Relaxed surfaces of Cu2ZnSnTe3Se (Cm)

Miller indices refer to the conventional cell with roughly a = 8.6 Å, b = 8.6 Å, c = 7.4 Å, beta = 125.3°. A slab's termination, or an adsorbate's site, needn't be the most stable one. Unless it was free, the lattice is the bulk crystal's, which may come from another functional.

A (001) slab (6 Cu, 3 Se, 3 Sn, 9 Te and 3 Zn atoms), relaxed in r2SCAN+rVV10 with the first 12 atoms held:
24
Lattice="5.9855 0 0 -0.0296 5.9854 0 0 0 30.7903" pbc="T T F"
Cu 4.566 1.426 11.694
Cu 1.403 4.573 11.694
Te 2.932 0.081 13.118
Te 0.067 2.932 13.118
Zn 1.554 1.562 14.813
Sn 4.402 4.423 14.785
Te 0.054 0.054 16.404
Se 2.923 2.937 16.352
Cu 4.419 1.588 17.672
Cu 1.566 4.426 17.672
Te 5.917 3.082 19.096
Te 3.053 5.932 19.096
Te 5.869 3.009 7.168
Te 2.98 5.884 7.168
Sn 1.423 1.43 8.776
Zn 4.517 4.539 8.803
Se 5.901 5.93 10.386
Te 3.013 3.028 10.46
Zn 4.297 4.318 20.81
Sn 1.194 1.2 20.938
Cu 3.868 0.848 21.493
Cu 0.829 3.872 21.493
Te 2.953 2.968 22.623
Se 5.623 5.651 22.583
